Relaxed point defects in Ti5Si4 (P41212)

Each is one defect in a periodic cell, named by the atoms that it adds and removes. Nearby atoms may have rearranged, and its site needn't be the most stable one. Unless it was free, the lattice is the bulk crystal's, which may come from another functional.

One interstitial He atom (HeSi32Ti40), relaxed in PBEsol with the lattice free:
73
Lattice="-6.6442 -6.6447 -0.0007 -6.647 6.6475 0.0088 -6.6381 -0.0073 -12.1177" pbc="T T T"
Ti -18.788 1.11 -12.104
Ti -12.14 1.11 -12.108
He -14.738 5.176 -12.107
Ti -16.603 -1.058 -11.725
Ti -10.04 -1.043 -11.668
Si -11.957 -3.054 -11.335
Si -11.968 3.599 -11.343
Si -14.637 0.918 -11.169
Si -7.966 0.981 -11.157
Ti -13.248 -1.021 -10.632
Ti -16.614 2.325 -10.569
Ti -9.989 2.31 -10.56
Ti -13.224 5.638 -10.57
Si -15.234 -2.397 -10.013
Si -8.605 -2.414 -9.899
Si -17.896 0.285 -9.851
Si -11.294 0.287 -9.831
Ti -13.262 2.28 -9.454
Ti -13.242 -4.36 -9.447
Ti -11.097 -2.201 -9.071
Ti -11.09 4.44 -9.083
Ti -15.557 -0.024 -8.69
Ti -8.912 -0.034 -8.715
Si -13.566 -2.014 -8.305
Si -6.904 -2.033 -8.268
Si -10.883 -4.705 -8.146
Si -10.896 1.947 -8.134
Ti -8.961 -3.306 -7.566
Ti -8.956 3.338 -7.601
Ti -12.281 -0.041 -7.515
Ti -5.633 -0.04 -7.539
Si -7.576 1.347 -6.992
Si -14.213 1.357 -6.979
Si -10.238 -1.322 -6.816
Si -10.241 5.317 -6.836
Ti -12.235 -3.321 -6.443
Ti -12.235 3.319 -6.417
Ti -14.404 -1.146 -6.06
Ti -7.759 -1.147 -6.04
Ti -9.938 -5.622 -5.682
Ti -9.935 1.022 -5.657
Si -7.941 -3.629 -5.264
Si -7.935 3.019 -5.284
Si -11.91 -0.963 -5.107
Si -5.256 -0.956 -5.121
Ti -13.298 0.98 -4.56
Ti -6.654 0.976 -4.584
Ti -9.92 -2.343 -4.499
Ti -9.919 4.296 -4.536
Si -11.317 2.374 -3.953
Si -4.667 2.361 -3.965
Si -8.628 -0.309 -3.794
Si -8.647 6.354 -3.832
Ti -6.637 -2.3 -3.411
Ti -6.648 4.345 -3.385
Ti -8.818 -4.478 -3.017
Ti -8.814 2.16 -3.029
Ti -10.976 0.014 -2.652
Ti -4.333 -0.005 -2.646
Si -6.326 1.963 -2.269
Si -6.329 -4.639 -2.249
Si -9.027 4.651 -2.206
Si -9.01 -1.977 -2.087
Ti -4.288 -3.357 -1.53
Ti -7.634 0.009 -1.467
Ti -0.977 0.032 -1.527
Ti -4.305 3.269 -1.54
Si -12.281 -1.354 -0.94
Si -5.694 -1.378 -0.93
Si -9.667 1.3 -0.765
Si -3.015 1.292 -0.756
Ti -7.671 -3.344 -0.376
Ti -7.656 3.216 -0.43
